Relaxed point defects in NiPt2P6 (Pbca)

Each is one defect in a periodic cell, named by the atoms that it adds and removes. Nearby atoms may have rearranged, and its site needn't be the most stable one. Unless it was free, the lattice is the bulk crystal's, which may come from another functional.

One interstitial Pt atom (Ni16P96Pt33, charge +3, atomic moments summing to 0.7 μB), loosely relaxed in r2SCAN:
145
Lattice="0 0 11.3001 0 -11.294 5.6501 16.9219 0 0" pbc="T T T"
Pt 11.255 -0.002 0.005
P 9.071 -0.675 0.625
P 3.383 -0.635 0.602
P 14.79 -0.614 0.614
P 7.888 -3.517 2.195
P 13.503 -3.454 2.211
P 2.113 -3.45 2.199
P 0.556 -0.679 2.16
P 11.906 -0.633 2.213
P 6.218 -0.644 2.267
Pt 14.144 -5.651 2.832
Pt 5.659 -2.871 2.828
Pt 11.274 -2.848 2.839
Ni 16.917 -2.837 2.821
Pt 2.757 -0.017 2.81
Pt 14.132 -0.004 2.837
Ni 8.586 -0.257 3.052
P 5.004 -5.056 3.422
P 10.615 -5.061 3.434
P 3.414 -2.226 3.432
P 14.797 -2.224 3.442
P 16.348 -4.996 3.477
P 9.083 -2.298 3.572
P 11.925 -7.856 5.024
P 0.558 -7.814 4.984
P 6.312 -7.849 4.979
P 2.108 -5.053 5.024
P 7.861 -4.975 4.982
P 13.506 -5.041 5.032
P 0.572 -2.174 4.99
P 11.925 -2.224 5.036
P 6.331 -2.249 5.054
Pt 2.765 -8.473 5.616
Ni 8.487 -8.312 5.567
Ni 16.918 -5.659 5.644
Pt 5.647 -5.636 5.616
Pt 2.782 -2.831 5.631
Pt 5.665 -0.015 5.638
Pt 14.132 -8.487 5.66
Pt 11.281 -5.656 5.657
Ni 8.469 -2.869 5.682
Pt 14.14 -2.844 5.663
Pt 11.283 -0.027 5.673
Ni 16.917 -0.017 5.651
P 4.98 -9.073 6.214
P 10.604 -9.053 6.239
P 3.415 -6.269 6.244
P 16.336 -9.15 6.301
P 14.803 -6.264 6.263
P 9.075 -6.206 6.306
P 16.344 -3.505 6.303
P 4.999 -3.443 6.264
P 10.611 -3.432 6.267
P 9.073 -0.702 6.325
P 3.422 -0.63 6.254
P 14.805 -0.622 6.269
Pt 7.484 -10.162 7.11
P 2.101 -9.099 7.835
P 7.947 -8.167 7.766
P 0.565 -6.321 7.809
P 6.31 -6.186 7.828
P 7.879 -3.461 7.827
P 0.568 -0.679 7.811
P 6.326 -0.632 7.844
P 13.49 -9.104 7.855
P 11.921 -6.265 7.859
P 2.114 -3.45 7.851
P 13.497 -3.447 7.865
P 11.921 -0.628 7.868
Pt 5.624 -8.46 8.448
Pt 2.778 -0.026 8.447
Ni 8.474 -0.017 8.436
Pt 11.269 -8.463 8.483
Ni 16.912 -8.485 8.468
Pt 2.778 -5.671 8.456
Ni 8.484 -5.556 8.517
Pt 14.136 -5.648 8.488
Pt 5.657 -2.852 8.465
Pt 11.266 -2.817 8.488
Ni 16.919 -2.838 8.47
Pt 14.139 -0.003 8.488
P 4.953 -10.683 9.118
P 10.631 -10.718 9.129
P 16.34 -10.645 9.135
P 3.393 -7.868 9.074
P 14.79 -7.873 9.092
P 4.986 -5.037 9.108
P 10.624 -5.027 9.102
P 16.344 -4.995 9.131
P 3.417 -2.226 9.081
P 9.057 -2.158 9.13
P 14.801 -2.221 9.093
P 9.202 -7.636 9.342
P 0.571 -7.826 10.637
P 0.567 -2.17 10.638
P 2.104 -10.71 10.684
P 7.907 -10.698 10.674
P 13.503 -10.694 10.693
P 6.327 -7.89 10.687
P 11.924 -7.867 10.698
P 2.115 -5.059 10.682
P 7.867 -4.97 10.667
P 13.495 -5.039 10.692
P 6.308 -2.263 10.686
P 11.904 -2.21 10.69
Pt 5.576 -0.051 11.233
Pt 2.786 -8.485 11.276
Ni 8.469 -8.481 11.313
Pt 14.141 -8.492 11.313
Ni -0.001 -5.661 11.295
Pt 5.657 -5.657 11.289
Pt 11.266 -5.659 11.313
Pt 2.773 -2.836 11.285
Ni 8.447 -2.828 11.315
Pt 14.132 -2.839 11.312
Ni 16.91 -0.012 11.294
P 5.015 -9.109 11.9
P 10.607 -9.089 11.92
P 3.426 -6.285 11.901
P 14.803 -6.266 11.912
P 5.001 -3.47 11.92
P 10.595 -3.426 11.922
P 16.345 -9.155 11.955
P 9.051 -6.279 11.985
P 16.34 -3.498 11.954
P 7.882 -9.145 13.446
P 2.112 -9.099 13.495
P 13.499 -9.1 13.515
P 0.574 -6.323 13.46
P 6.331 -6.268 13.5
P 11.921 -6.277 13.506
Pt 5.661 -8.494 14.091
Pt 11.265 -8.467 14.126
Ni 16.918 -8.484 14.12
Pt 2.783 -5.671 14.103
Ni 8.466 -5.661 14.12
P 5.002 -10.698 14.699
P 10.612 -10.689 14.729
P 3.42 -7.872 14.716
P 14.802 -7.871 14.74
P 9.054 -7.801 14.738
P 16.343 -10.642 14.78
P 7.871 -10.728 16.17
P 2.098 -10.701 16.314
P 13.49 -10.689 16.335

One interstitial P atom (Ni16P97Pt32, charge +1), loosely relaxed in r2SCAN:
145
Lattice="0 0 11.3001 0 -11.294 5.6501 16.9219 0 0" pbc="T T T"
Ni 16.904 -0.023 0.012
P 3.387 -0.641 0.629
P 14.791 -0.636 0.627
P 9.049 -0.705 0.683
P 2.102 -3.452 2.222
P 7.856 -3.454 2.151
P 13.475 -3.457 2.218
P 0.556 -0.685 2.179
P 6.296 -0.63 2.231
P 11.901 -0.64 2.218
Pt 14.126 -5.654 2.841
Pt 5.643 -2.834 2.83
Pt 11.241 -2.823 2.833
Ni 16.905 -2.844 2.836
Pt 2.76 -0.026 2.83
Ni 8.443 -0.027 2.843
Pt 14.125 -0.013 2.848
P 5.001 -5.038 3.45
P 10.573 -5.024 3.427
P 14.785 -2.236 3.449
P 16.333 -5.003 3.495
P 3.407 -2.226 3.451
P 9.026 -2.16 3.491
P 6.143 -7.897 5.046
P 11.939 -7.898 5.035
P 0.553 -7.818 5.002
P 2.105 -5.058 5.048
P 13.483 -5.053 5.04
P 7.836 -4.896 4.972
P 0.561 -2.177 5.006
P 6.311 -2.221 5.048
P 11.898 -2.221 5.031
Ni 9.637 -7.718 5.201
Pt 2.742 -8.485 5.655
Pt 14.158 -8.493 5.674
Pt 5.645 -5.652 5.66
Ni 16.907 -5.661 5.661
Pt 11.245 -5.635 5.658
Pt 14.12 -2.853 5.667
Pt 2.771 -2.836 5.65
Ni 8.429 -2.789 5.656
Pt 5.643 -0.003 5.655
Pt 11.244 -0.026 5.665
Ni 16.905 -0.021 5.662
P 8.025 -8.806 5.799
P 10.771 -9.177 6.35
P 16.341 -9.161 6.321
P 4.923 -9.139 6.308
P 3.402 -6.28 6.281
P 14.795 -6.266 6.274
P 5.003 -3.453 6.274
P 16.327 -3.509 6.316
P 10.569 -3.413 6.256
P 9.026 -0.665 6.314
P 3.411 -0.635 6.275
P 14.783 -0.628 6.27
P 9.017 -6.042 6.384
P 0.558 -6.327 7.829
P 7.854 -3.472 7.819
P 0.557 -0.684 7.825
P 2.091 -9.098 7.879
P 13.511 -9.102 7.887
P 6.313 -6.263 7.887
P 11.897 -6.275 7.87
P 2.103 -3.452 7.87
P 13.474 -3.458 7.866
P 6.31 -0.624 7.864
P 11.89 -0.636 7.864
P 7.801 -9.219 7.975
Pt 5.619 -8.495 8.507
Pt 11.278 -8.482 8.507
Ni 16.906 -8.488 8.493
Pt 2.765 -5.671 8.48
Pt 14.123 -5.653 8.493
Ni 8.435 -5.602 8.506
Pt 5.644 -2.846 8.476
Pt 11.24 -2.834 8.478
Ni 16.904 -2.844 8.484
Pt 2.764 -0.028 8.473
Ni 8.448 -0.005 8.475
Pt 14.126 -0.016 8.491
P 4.982 -10.698 9.113
P 10.585 -10.708 9.102
P 16.331 -10.653 9.149
P 3.398 -7.867 9.106
P 14.797 -7.871 9.115
P 9.043 -7.791 9.104
P 4.992 -5.039 9.103
P 10.58 -5.047 9.1
P 16.331 -5.001 9.145
P 3.407 -2.227 9.099
P 9.033 -2.173 9.135
P 14.782 -2.238 9.099
P 7.852 -4.96 10.649
P 2.103 -10.708 10.702
P 13.477 -10.698 10.697
P 7.858 -10.633 10.653
P 6.308 -7.864 10.708
P 11.899 -7.863 10.701
P 0.561 -7.823 10.66
P 2.104 -5.06 10.7
P 13.476 -5.053 10.694
P 6.299 -2.256 10.698
P 0.556 -2.18 10.654
P 11.893 -2.243 10.68
Pt 2.769 -8.48 11.306
Ni 8.433 -8.478 11.269
Pt 14.124 -8.497 11.327
Pt 11.243 -5.664 11.315
Ni 16.907 -5.667 11.312
Pt 5.636 -5.647 11.303
Pt 14.119 -2.859 11.318
Pt 2.763 -2.837 11.302
Ni 8.44 -2.822 11.3
Pt 11.279 -0.052 11.308
Pt 5.61 -0.045 11.308
P 5 -9.096 11.924
P 10.574 -9.094 11.887
P 3.41 -6.28 11.927
P 9.028 -6.31 11.923
P 14.786 -6.271 11.922
P 4.99 -3.459 11.934
P 10.57 -3.442 11.91
P 16.33 -9.159 11.967
P 16.327 -3.513 11.966
P 7.857 -9.139 13.433
P 2.099 -9.103 13.517
P 13.493 -9.113 13.522
P 0.562 -6.328 13.478
P 6.305 -6.255 13.511
P 11.899 -6.264 13.511
Ni 8.425 -5.581 14.037
Pt 5.642 -8.502 14.126
Pt 11.264 -8.475 14.081
Ni 16.908 -8.49 14.132
Pt 2.77 -5.674 14.129
P 9.064 -7.642 14.45
P 4.987 -10.707 14.743
P 10.589 -10.693 14.738
P 3.394 -7.875 14.749
P 14.797 -7.878 14.748
P 16.331 -10.653 14.792
P 7.799 -10.84 16.265
P 2.091 -10.712 16.346
P 13.503 -10.709 16.344

One interstitial P atom (Ni16P97Pt32, charge +3), loosely relaxed in r2SCAN:
145
Lattice="0 0 11.3001 0 -11.294 5.6501 16.9219 0 0" pbc="T T T"
Pt 11.264 -0.025 0.018
P 3.481 -0.634 0.593
P 14.8 -0.632 0.604
P 9.056 -0.68 0.655
P 0.636 -0.757 2.111
P 7.904 -3.495 2.162
P 13.481 -3.454 2.203
P 2.159 -3.447 2.183
P 6.365 -0.623 2.196
P 11.902 -0.63 2.219
Pt 14.13 -5.642 2.841
Ni 0.022 -2.852 2.788
Pt 5.695 -2.838 2.803
Pt 11.263 -2.827 2.836
Pt 2.846 -0.042 2.798
Ni 8.476 -0.013 2.823
Pt 14.141 -0.014 2.836
P 5.055 -5.037 3.42
P 10.595 -5.046 3.446
P 16.344 -4.973 3.444
P 3.471 -2.228 3.419
P 14.804 -2.247 3.429
P 9.055 -2.174 3.484
P 6.365 -7.865 5.019
P 0.624 -7.789 4.969
P 2.171 -5.031 4.997
P 7.907 -4.988 4.989
P 13.49 -5.04 5.037
P 0.621 -2.165 4.962
P 6.365 -2.221 5.026
P 11.905 -2.227 5.039
P 11.905 -7.87 5.051
Pt 2.827 -8.464 5.611
Ni 8.476 -8.481 5.647
Ni 0.024 -5.599 5.58
Pt 5.699 -5.642 5.62
Pt 2.828 -2.812 5.617
Ni 8.481 -2.835 5.647
Ni 0.024 -0.013 5.642
Pt 14.142 -8.496 5.664
Pt 11.273 -5.667 5.662
Pt 14.146 -2.845 5.65
Pt 11.251 -0.034 5.67
P 16.345 -9.244 6.08
P 5.066 -9.091 6.241
P 3.483 -6.251 6.232
P 14.817 -6.26 6.244
P 3.473 -0.618 6.25
P 10.591 -9.095 6.271
P 9.06 -6.325 6.303
P 16.361 -3.46 6.259
P 5.062 -3.439 6.253
P 10.599 -3.445 6.264
P 9.046 -0.683 6.308
P 14.797 -0.623 6.269
P 0.701 -6.01 7.662
P 2.315 -9.158 7.786
P 7.891 -9.145 7.812
P 6.364 -6.267 7.844
P 7.913 -3.499 7.809
P 2.191 -3.386 7.84
P 0.611 -0.659 7.79
P 6.362 -0.616 7.849
P 13.471 -9.124 7.85
P 11.894 -6.278 7.863
P 13.505 -3.444 7.854
P 11.902 -0.633 7.87
P 0.137 -8.928 8.155
Pt 2.855 -5.606 8.434
Pt 2.825 -0.013 8.447
Pt 5.683 -8.487 8.456
Pt 11.237 -8.489 8.495
Ni 8.486 -5.664 8.469
Pt 14.151 -5.655 8.481
Ni 0.036 -2.773 8.46
Pt 5.711 -2.833 8.459
Pt 11.271 -2.833 8.485
Ni 8.478 -0.013 8.474
Pt 14.134 -0.006 8.495
P 16.369 -10.833 9.119
P 5.064 -10.694 9.081
P 10.585 -10.704 9.102
P 3.443 -7.828 9.086
P 9.035 -7.824 9.139
Ni 16.477 -7.174 9.124
P 5.079 -5.028 9.076
P 10.606 -5.046 9.099
P 16.386 -4.876 9.06
P 3.496 -2.194 9.081
P 9.062 -2.175 9.132
P 14.812 -2.215 9.089
P 14.477 -7.849 9.246
P 7.896 -10.64 10.642
P 7.906 -4.991 10.64
P 0.611 -2.163 10.618
P 2.158 -10.699 10.676
P 13.467 -10.713 10.706
P 6.35 -7.871 10.675
P 11.838 -7.879 10.721
P 2.17 -5.025 10.664
P 13.487 -5.034 10.693
P 6.371 -2.223 10.679
P 11.907 -2.224 10.688
P 0.585 -7.735 10.959
Pt 5.689 -11.291 11.282
Pt 2.794 -8.462 11.287
Ni 8.463 -8.486 11.303
Pt 11.257 -5.671 11.317
Ni 0.002 -5.631 11.298
Pt 5.696 -5.646 11.275
Pt 2.825 -2.818 11.269
Ni 8.485 -2.836 11.298
Pt 14.142 -2.845 11.305
Ni 0.029 -0.049 11.255
Pt 5.697 -0.001 11.278
Pt 14.048 -8.513 11.382
P 5.039 -9.089 11.9
P 10.56 -9.11 11.945
P 3.472 -6.259 11.893
P 14.77 -6.256 11.945
P 16.354 -3.492 11.928
P 5.058 -3.444 11.901
P 10.6 -3.444 11.915
P 16.286 -9.181 12.023
P 9.049 -6.325 11.961
P 2.146 -9.093 13.512
P 7.893 -9.145 13.466
P 0.601 -6.333 13.476
P 6.359 -6.266 13.496
P 11.895 -6.28 13.524
P 13.464 -9.111 13.567
Ni 0.003 -8.493 14.144
Pt 5.687 -8.485 14.103
Pt 2.818 -5.663 14.086
Ni 8.476 -5.656 14.126
Pt 11.25 -8.481 14.158
P 5.057 -10.684 14.727
P 3.467 -7.855 14.715
P 14.788 -7.866 14.749
P 10.593 -10.704 14.753
P 16.351 -10.657 14.756
P 9.043 -7.818 14.788
P 2.167 -10.709 16.313
P 13.481 -10.7 16.34
P 7.905 -10.639 16.289

One interstitial P atom (Ni16P97Pt32, charge +2, atomic moments summing to 0.8 μB), loosely relaxed in r2SCAN:
145
Lattice="0 0 11.3001 0 -11.294 5.6501 16.9219 0 0" pbc="T T T"
Ni 16.904 -0.023 0.014
P 3.384 -0.642 0.63
P 14.794 -0.637 0.631
P 9.048 -0.706 0.685
P 7.852 -3.452 2.142
P 2.101 -3.453 2.221
P 13.476 -3.455 2.219
P 0.555 -0.685 2.18
P 6.29 -0.631 2.231
P 11.904 -0.639 2.223
Pt 14.127 -5.652 2.845
Pt 5.642 -2.835 2.825
Pt 11.242 -2.821 2.834
Ni 16.905 -2.843 2.836
Pt 2.759 -0.028 2.83
Ni 8.444 -0.027 2.845
Pt 14.127 -0.011 2.851
P 4.997 -5.037 3.446
P 10.578 -5.021 3.423
P 3.406 -2.227 3.45
P 16.334 -5.001 3.495
P 9.025 -2.164 3.486
P 14.785 -2.234 3.451
P 11.962 -7.888 5.043
P 0.555 -7.818 5.004
P 2.106 -5.056 5.047
P 13.488 -5.051 5.043
P 7.833 -4.9 4.959
P 0.562 -2.176 5.006
P 6.306 -2.223 5.045
P 11.902 -2.22 5.033
P 6.136 -7.904 5.054
Ni 9.64 -7.738 5.181
Pt 2.772 -2.836 5.649
Pt 2.743 -8.485 5.656
Pt 14.166 -8.492 5.677
Pt 5.644 -5.655 5.654
Ni 16.909 -5.661 5.662
Pt 11.249 -5.641 5.657
Pt 14.122 -2.851 5.668
Ni 8.427 -2.793 5.651
Pt 5.641 -0.004 5.653
Pt 11.242 -0.026 5.672
Ni 16.905 -0.021 5.664
P 8.017 -8.831 5.785
P 16.346 -9.161 6.324
P 4.917 -9.147 6.313
P 3.401 -6.279 6.28
P 14.8 -6.263 6.279
P 5 -3.455 6.271
P 16.33 -3.507 6.318
P 10.573 -3.41 6.259
P 9.026 -0.667 6.315
P 3.41 -0.635 6.276
P 14.783 -0.627 6.274
P 10.801 -9.163 6.357
P 9.034 -6.029 6.362
P 0.559 -6.326 7.83
P 7.851 -3.468 7.814
P 0.558 -0.683 7.826
P 2.09 -9.1 7.88
P 13.517 -9.1 7.893
P 6.306 -6.266 7.882
P 11.904 -6.272 7.874
P 2.104 -3.453 7.869
P 13.476 -3.455 7.869
P 6.304 -0.625 7.862
P 11.893 -0.634 7.868
P 7.794 -9.227 7.983
Pt 5.615 -8.497 8.507
Pt 11.281 -8.478 8.515
Ni 16.906 -8.488 8.495
Pt 2.765 -5.672 8.48
Pt 14.126 -5.651 8.497
Ni 8.435 -5.616 8.487
Pt 5.641 -2.847 8.471
Pt 11.241 -2.831 8.483
Ni 16.905 -2.842 8.486
Pt 2.765 -0.028 8.473
Ni 8.445 -0.007 8.471
Pt 14.124 -0.014 8.496
P 4.977 -10.699 9.113
P 10.591 -10.708 9.107
P 3.396 -7.868 9.107
P 14.8 -7.867 9.121
P 9.042 -7.797 9.101
P 4.99 -5.039 9.098
P 10.583 -5.047 9.099
P 16.333 -5 9.147
P 3.406 -2.227 9.099
P 9.034 -2.175 9.131
P 14.784 -2.235 9.102
P 16.332 -10.653 9.152
P 7.848 -4.962 10.635
P 2.103 -10.707 10.702
P 13.478 -10.697 10.701
P 7.856 -10.637 10.658
P 6.301 -7.868 10.708
P 11.903 -7.86 10.708
P 0.562 -7.822 10.662
P 2.103 -5.059 10.699
P 13.477 -5.051 10.696
P 6.292 -2.26 10.694
P 0.557 -2.179 10.655
P 11.896 -2.238 10.683
Pt 2.769 -8.479 11.307
Ni 8.432 -8.477 11.267
Pt 14.122 -8.495 11.332
Pt 11.242 -5.664 11.316
Ni 16.907 -5.665 11.312
Pt 5.636 -5.646 11.296
Pt 14.119 -2.857 11.319
Pt 2.763 -2.837 11.301
Ni 8.439 -2.822 11.294
Pt 5.608 -0.048 11.307
Pt 11.272 -0.049 11.315
P 4.995 -9.099 11.927
P 10.577 -9.089 11.893
P 3.41 -6.278 11.926
P 9.026 -6.304 11.909
P 14.786 -6.269 11.926
P 4.985 -3.461 11.931
P 10.572 -3.438 11.909
P 16.33 -9.159 11.969
P 16.327 -3.512 11.967
P 7.851 -9.141 13.429
P 2.099 -9.103 13.517
P 13.49 -9.109 13.528
P 0.562 -6.327 13.477
P 6.3 -6.252 13.505
P 11.901 -6.263 13.513
Ni 8.425 -5.577 14.027
Pt 5.642 -8.499 14.126
Pt 11.251 -8.472 14.102
Ni 16.908 -8.49 14.133
Pt 2.77 -5.673 14.128
P 9.046 -7.637 14.437
P 4.985 -10.706 14.743
P 10.586 -10.696 14.741
P 16.332 -10.653 14.794
P 3.393 -7.874 14.751
P 14.799 -7.876 14.75
P 7.795 -10.856 16.261
P 2.09 -10.711 16.345
P 13.504 -10.711 16.349

Ni in place of one P atom (Ni17P95Pt32, charge -1, atomic moments summing to 1.7 μB), loosely relaxed in r2SCAN:
144
Lattice="0 0 11.3001 0 -11.294 5.6501 16.9219 0 0" pbc="T T T"
Ni 0.001 0 0.002
P 3.447 -0.606 0.623
P 14.79 -0.609 0.604
P 9.041 -0.642 0.693
P 7.889 -3.491 2.17
P 2.134 -3.426 2.219
P 13.488 -3.447 2.202
P 0.58 -0.66 2.17
P 6.366 -0.576 2.235
P 11.889 -0.629 2.208
Pt 14.134 -5.643 2.825
Ni 0.002 -2.824 2.826
Pt 5.676 -2.82 2.826
Pt 11.258 -2.842 2.827
Pt 2.796 -0.003 2.823
Ni 8.5 -0.12 2.88
P 10.586 -5.054 3.424
P 5.032 -5.023 3.442
P 3.444 -2.201 3.447
P 14.792 -2.22 3.432
P 16.344 -4.988 3.482
P 9.057 -2.217 3.51
P 6.356 -7.851 5.046
P 11.883 -7.867 5.023
P 0.58 -7.808 4.997
P 2.13 -5.039 5.045
P 7.884 -4.983 4.99
P 13.48 -5.041 5.027
P 0.58 -2.158 4.996
P 6.344 -2.214 5.049
P 11.894 -2.221 5.031
Ni 8.495 -8.412 5.518
Pt 11.247 -5.663 5.648
Ni -0.001 -5.649 5.65
Pt 5.67 -5.629 5.645
Pt 2.793 -2.81 5.648
Pt 5.679 -11.27 5.664
Pt 2.798 -8.456 5.65
Pt 14.12 -8.487 5.653
Ni 8.463 -2.843 5.658
Pt 14.13 -2.842 5.652
Pt 11.25 -0.017 5.651
Ni 16.919 -0.002 5.65
P 10.542 -9.085 6.235
P 5.058 -9.061 6.294
P 16.338 -9.138 6.304
P 3.443 -6.255 6.267
P 9.036 -6.331 6.281
P 14.787 -6.258 6.253
P 16.342 -3.492 6.303
P 5.03 -3.427 6.273
P 10.581 -3.438 6.257
P 9.036 -0.67 6.304
P 3.442 -0.611 6.273
P 14.79 -0.611 6.254
Ni 7.952 -9.203 7.727
P 0.576 -6.308 7.816
P 7.882 -3.478 7.819
P 0.578 -0.661 7.819
P 2.133 -9.079 7.864
P 13.464 -9.095 7.851
P 11.872 -6.281 7.854
P 6.344 -6.248 7.867
P 2.13 -3.427 7.868
P 13.478 -3.448 7.853
P 6.341 -0.6 7.876
P 11.89 -0.622 7.857
Pt 14.125 -11.291 8.477
Pt 11.207 -8.488 8.457
Ni 16.918 -8.472 8.474
Pt 5.657 -8.443 8.509
Pt 2.792 -5.654 8.471
Ni 8.445 -5.629 8.472
Pt 14.122 -5.649 8.476
Pt 5.669 -2.82 8.479
Pt 11.25 -2.824 8.478
Ni 16.92 -2.826 8.475
Pt 2.793 -0.005 8.474
P 5.038 -10.662 9.104
P 10.563 -10.715 9.088
P 16.34 -10.636 9.132
P 3.426 -7.851 9.102
P 14.776 -7.872 9.078
P 8.909 -7.844 9.077
P 5.03 -5.022 9.093
P 10.568 -5.048 9.08
P 16.337 -4.989 9.13
P 3.438 -2.203 9.098
P 9.037 -2.156 9.138
P 14.788 -2.222 9.082
P 7.886 -10.64 10.622
P 0.575 -7.806 10.646
P 7.879 -4.977 10.637
P 0.579 -2.157 10.647
P 2.129 -10.691 10.697
P 13.478 -10.688 10.678
P 6.333 -7.854 10.707
P 11.868 -7.867 10.658
P 2.129 -5.037 10.696
P 13.478 -5.039 10.677
P 6.341 -2.203 10.699
P 11.892 -2.215 10.681
Pt 5.673 -11.281 11.304
Pt 2.792 -8.462 11.3
Ni 8.443 -8.478 11.307
Pt 14.122 -8.488 11.297
Pt 11.247 -5.662 11.295
Ni -0.001 -5.648 11.298
Pt 5.668 -5.629 11.301
Pt 2.793 -2.806 11.3
Ni 8.461 -2.818 11.305
Pt 14.13 -2.839 11.302
Pt 11.249 -0.012 11.302
P 5.027 -9.08 11.929
P 10.571 -9.082 11.892
P 3.438 -6.257 11.92
P 9.036 -6.322 11.931
P 14.788 -6.259 11.901
P 5.031 -3.423 11.923
P 10.583 -3.434 11.905
P 16.337 -9.138 11.952
P 16.343 -3.49 11.953
P 2.129 -9.076 13.522
P 7.882 -9.137 13.464
P 13.485 -9.095 13.501
P 0.58 -6.308 13.469
P 6.336 -6.254 13.515
P 11.899 -6.272 13.495
Ni 8.463 -11.287 14.135
Pt 14.131 -11.292 14.126
Pt 5.67 -8.474 14.131
Pt 11.256 -8.467 14.103
Ni 16.92 -8.472 14.126
Pt 2.793 -5.652 14.123
Ni 8.461 -5.65 14.091
P 10.584 -10.686 14.732
P 3.443 -7.851 14.748
P 14.789 -7.87 14.732
P 9.052 -7.784 14.72
P 5.032 -10.673 14.756
P 16.343 -10.636 14.784
P 2.135 -10.686 16.347
P 13.479 -10.687 16.328
P 7.89 -10.583 16.36

Pt in place of one P atom (Ni16P95Pt33, charge +1), loosely relaxed in r2SCAN:
144
Lattice="0 0 11.3001 0 -11.294 5.6501 16.9219 0 0" pbc="T T T"
P 3.438 -0.614 0.617
P 14.794 -0.614 0.603
P 9.052 -0.677 0.666
P 7.873 -3.491 2.159
P 13.49 -3.451 2.201
P 2.125 -3.433 2.207
P 0.573 -0.667 2.163
P 6.343 -0.595 2.234
P 11.909 -0.637 2.195
Pt 5.665 -2.83 2.823
Pt 11.26 -2.835 2.818
Ni 16.919 -2.83 2.819
Pt 2.784 -0.012 2.817
Pt 14.13 -0.005 2.827
Ni 8.512 -0.139 2.888
P 10.589 -5.05 3.418
P 5.014 -5.026 3.438
P 3.431 -2.208 3.438
P 14.793 -2.224 3.433
P 16.341 -4.992 3.477
P 9.057 -2.228 3.497
P 6.332 -7.853 5.028
P 11.903 -7.864 5.02
P 0.572 -7.812 4.993
P 2.12 -5.043 5.036
P 7.866 -4.974 4.98
P 13.488 -5.041 5.025
P 0.574 -2.164 4.99
P 6.326 -2.22 5.048
P 11.902 -2.224 5.024
Ni 8.499 -8.396 5.495
Pt 2.787 -8.463 5.638
Pt 14.127 -8.488 5.65
Pt 11.255 -5.663 5.638
Ni 16.918 -5.653 5.646
Pt 5.661 -5.631 5.638
Pt 2.786 -2.817 5.639
Ni 16.916 -0.008 5.647
Pt 5.672 -11.275 5.658
Ni 8.457 -2.838 5.655
Pt 14.129 -2.841 5.653
Pt 11.255 -0.026 5.655
P 10.573 -9.091 6.222
P 9.05 -6.302 6.243
P 10.585 -3.435 6.248
P 5.032 -9.068 6.28
P 16.338 -9.144 6.301
P 3.431 -6.26 6.257
P 14.792 -6.261 6.253
P 16.339 -3.496 6.298
P 5.014 -3.432 6.27
P 9.043 -0.676 6.316
P 3.43 -0.617 6.268
P 14.794 -0.615 6.257
Pt 7.983 -9.147 7.778
P 13.481 -9.101 7.848
P 0.57 -6.313 7.81
P 11.889 -6.281 7.847
P 7.875 -3.476 7.812
P 0.574 -0.668 7.815
P 2.117 -9.089 7.853
P 6.313 -6.25 7.865
P 13.483 -3.45 7.852
P 2.12 -3.434 7.858
P 6.332 -0.608 7.869
P 11.897 -0.628 7.856
Pt 11.233 -8.484 8.463
Ni 16.913 -8.476 8.47
Pt 5.588 -8.446 8.514
Pt 2.783 -5.656 8.463
Pt 14.124 -5.65 8.475
Ni 8.444 -5.639 8.465
Pt 5.66 -2.826 8.47
Pt 11.25 -2.826 8.47
Ni 16.916 -2.83 8.47
Pt 2.788 -0.012 8.469
Ni 8.462 -0.005 8.478
Pt 14.129 -0.002 8.479
P 5.011 -10.673 9.104
P 10.601 -10.735 9.095
P 16.34 -10.64 9.129
P 3.395 -7.852 9.099
P 14.783 -7.872 9.08
P 9.018 -7.77 9.147
P 10.58 -5.051 9.072
P 5.009 -5.021 9.092
P 16.337 -4.992 9.127
P 3.428 -2.21 9.089
P 9.04 -2.167 9.129
P 14.791 -2.224 9.082
P 7.873 -10.667 10.646
P 0.567 -7.811 10.642
P 7.867 -4.979 10.631
P 0.576 -2.163 10.643
P 2.118 -10.697 10.69
P 13.485 -10.693 10.68
P 6.305 -7.86 10.707
P 11.887 -7.871 10.668
P 2.117 -5.043 10.688
P 13.481 -5.043 10.675
P 6.331 -2.213 10.691
P 11.899 -2.223 10.671
Pt 5.659 -11.289 11.3
Pt 2.779 -8.469 11.295
Ni 8.442 -8.477 11.299
Pt 14.125 -8.491 11.297
Pt 11.249 -5.669 11.291
Ni 16.915 -5.653 11.295
Pt 5.654 -5.634 11.293
Pt 2.79 -2.816 11.289
Ni 8.459 -2.828 11.29
Pt 14.127 -2.841 11.301
Pt 11.255 -0.023 11.296
Ni 16.919 -0.007 11.298
P 5.007 -9.09 11.925
P 10.578 -9.086 11.894
P 16.336 -9.145 11.95
P 3.425 -6.264 11.913
P 9.035 -6.309 11.933
P 14.79 -6.263 11.902
P 16.339 -3.495 11.948
P 5.021 -3.43 11.918
P 10.587 -3.44 11.895
P 2.117 -9.086 13.515
P 7.867 -9.146 13.468
P 13.488 -9.098 13.499
P 0.573 -6.314 13.463
P 6.317 -6.254 13.509
P 11.9 -6.275 13.492
Pt 5.655 -8.478 14.121
Pt 11.255 -8.469 14.112
Ni 16.916 -8.478 14.122
Pt 2.784 -5.656 14.114
Ni 8.451 -5.644 14.097
Pt 14.13 -5.648 14.124
P 5.021 -10.679 14.749
P 10.591 -10.695 14.729
P 3.426 -7.857 14.738
P 14.792 -7.87 14.73
P 9.039 -7.782 14.705
P 16.341 -10.641 14.78
P 2.127 -10.692 16.34
P 13.485 -10.69 16.328
P 7.887 -10.614 16.326
